Relaxed surfaces of LiCuMnO4 (Imma)

Miller indices refer to the conventional cell with roughly a = 5.8 Å, b = 5.9 Å, c = 8.4 Å. A slab's termination, or an adsorbate's site, needn't be the most stable one. Unless it was free, the lattice is the bulk crystal's, which may come from another functional.

A (110) slab with H added as an adsorbate (8 Cu, 1 H, 8 Li, 8 Mn and 32 O atoms, net moment 17 μB), relaxed in RPBE with the first 29 atoms held:
57
Lattice="8.3228 0 0 0 8.4338 0 0 0 22.6003" pbc="T T F"
Li 2.776 4.859 6.544
O 4.005 0.262 6.735
O 8.206 4.492 6.743
O 2.325 1.996 6.809
Cu 6.304 4.238 6.848
O 6.468 6.161 6.804
Cu 2.119 0.037 6.852
O 4.377 3.984 6.887
O 1.981 6.486 7.046
O 0.21 8.202 6.951
Mn 4.135 2.04 7.079
O 6.159 2.283 7.097
Mn 8.253 6.305 7.083
Li 5.212 7.454 7.82
Li 0.931 3.115 7.873
O 4.29 2.157 8.884
O 2.187 4.467 8.938
O 0.119 6.387 8.893
Cu 8.32 0.032 9.048
O 6.334 0.251 9.039
Mn 6.263 2.177 9.001
Cu 4.183 4.255 9.043
Mn 2.112 6.4 9.007
O 6.125 3.982 9.133
O 4.01 6.304 9.12
O 1.951 8.206 9.106
O 8.178 2.06 9.167
Li 3.094 1.001 10.043
Li 7.258 5.218 10.057
O 2.181 6.273 10.936
O 6.345 2.083 10.979
O 0.07 3.986 10.993
Cu 6.172 0.033 11.081
Mn 8.227 2.182 11.071
Cu 2.024 4.254 11.064
O 4.015 4.459 11.051
Mn 4.098 6.384 11.101
O 4.215 8.216 11.052
O 8.179 0.246 11.154
O 1.914 2.189 11.243
O 6.066 6.376 11.208
Li 5.2 3.298 12.171
Li 1.131 7.285 12.23
Mn 6.221 6.26 13.022
O 4.247 6.427 13.017
Mn 1.939 2.09 13.05
O 0.027 2.259 13.064
O 1.781 3.997 13.19
O 6.097 8.154 13.223
O 3.932 2.043 13.343
Cu 8.209 4.262 13.27
O 8.049 6.193 13.306
Cu 4.072 8.403 13.296
O 6.339 4.458 13.38
O 1.969 0.354 13.462
Li 7.864 0.411 13.474
H 4.139 2.415 14.218

A (110) slab with H added as an adsorbate (8 Cu, 1 H, 8 Li, 8 Mn and 32 O atoms, net moment 17 μB), relaxed in RPBE with the first 29 atoms held:
57
Lattice="8.3228 0 0 0 8.4338 0 0 0 22.6003" pbc="T T F"
Li 2.776 4.859 6.544
O 4.005 0.262 6.735
O 8.206 4.492 6.743
O 2.325 1.996 6.809
Cu 6.304 4.238 6.848
O 6.468 6.161 6.804
Cu 2.119 0.037 6.852
O 4.377 3.984 6.887
O 1.981 6.486 7.046
O 0.21 8.202 6.951
Mn 4.135 2.04 7.079
O 6.159 2.283 7.097
Mn 8.253 6.305 7.083
Li 5.212 7.454 7.82
Li 0.931 3.115 7.873
O 4.29 2.157 8.884
O 2.187 4.467 8.938
O 0.119 6.387 8.893
Cu 8.32 0.032 9.048
O 6.334 0.251 9.039
Mn 6.263 2.177 9.001
Cu 4.183 4.255 9.043
Mn 2.112 6.4 9.007
O 6.125 3.982 9.133
O 4.01 6.304 9.12
O 1.951 8.206 9.106
O 8.178 2.06 9.167
Li 3.094 1.001 10.043
Li 7.258 5.218 10.057
O 2.162 6.269 10.92
O 6.347 2.091 10.992
Cu 2.028 4.222 11.005
O 4.21 8.193 10.962
Cu 6.151 0.038 11.053
Mn 8.241 2.174 11.126
O 0.096 3.993 11.055
O 3.999 4.453 11.063
Mn 4.074 6.389 11.091
O 8.155 0.236 11.15
O 1.931 2.154 11.244
O 6.037 6.374 11.218
Li 1.041 7.322 12.14
Li 5.153 3.211 12.302
Mn 2.092 1.974 13.038
Mn 6.183 6.272 13.025
O 4.141 6.478 13.009
O 0.109 2.185 13.069
O 5.931 8.212 13.207
O 2.12 0.194 13.331
O 1.87 3.995 13.304
Cu 8.174 4.333 13.323
O 7.965 6.352 13.301
Cu 4.03 8.412 13.265
O 3.873 1.889 13.364
O 6.253 4.52 13.395
Li 7.673 0.471 13.474
H 2.551 4.572 13.697

A (110) slab (8 Cu, 8 Li, 8 Mn and 32 O atoms, net moment 16 μB), relaxed in RPBE with the first 29 atoms held:
56
Lattice="8.3228 0 0 0 8.4338 0 0 0 22.6003" pbc="T T F"
Li 2.776 4.859 6.544
O 4.005 0.262 6.735
O 8.206 4.492 6.743
O 2.325 1.996 6.809
Cu 6.304 4.238 6.848
O 6.468 6.161 6.804
Cu 2.119 0.037 6.852
O 4.377 3.984 6.887
O 1.981 6.486 7.046
O 0.21 8.202 6.951
Mn 4.135 2.04 7.079
O 6.159 2.283 7.097
Mn 8.253 6.305 7.083
Li 5.212 7.454 7.82
Li 0.931 3.115 7.873
O 4.29 2.157 8.884
O 2.187 4.467 8.938
O 0.119 6.387 8.893
Cu 8.32 0.032 9.048
O 6.334 0.251 9.039
Mn 6.263 2.177 9.001
Cu 4.183 4.255 9.043
Mn 2.112 6.4 9.007
O 6.125 3.982 9.133
O 4.01 6.304 9.12
O 1.951 8.206 9.106
O 8.178 2.06 9.167
Li 3.094 1.001 10.043
Li 7.258 5.218 10.057
O 2.174 6.277 10.934
O 6.341 2.085 10.979
O 0.078 3.988 10.994
O 4.227 8.199 10.967
Cu 6.17 0.038 11.059
Mn 8.239 2.182 11.094
Cu 2.031 4.249 11.053
O 4.017 4.467 11.061
Mn 4.088 6.395 11.1
O 8.165 0.248 11.151
O 1.91 2.17 11.209
O 6.062 6.374 11.217
Li 1.091 7.338 12.226
Li 5.137 3.239 12.278
Mn 2.096 2.086 13.019
Mn 6.217 6.258 13.021
O 4.192 6.502 13.003
O 0.043 2.266 13.052
O 1.814 3.984 13.152
Cu 8.231 4.252 13.248
O 5.971 8.205 13.211
Cu 4.047 0.021 13.254
O 3.882 1.943 13.299
O 8.025 6.213 13.295
O 2.148 0.273 13.361
O 6.348 4.479 13.364
Li 7.552 0.661 13.597
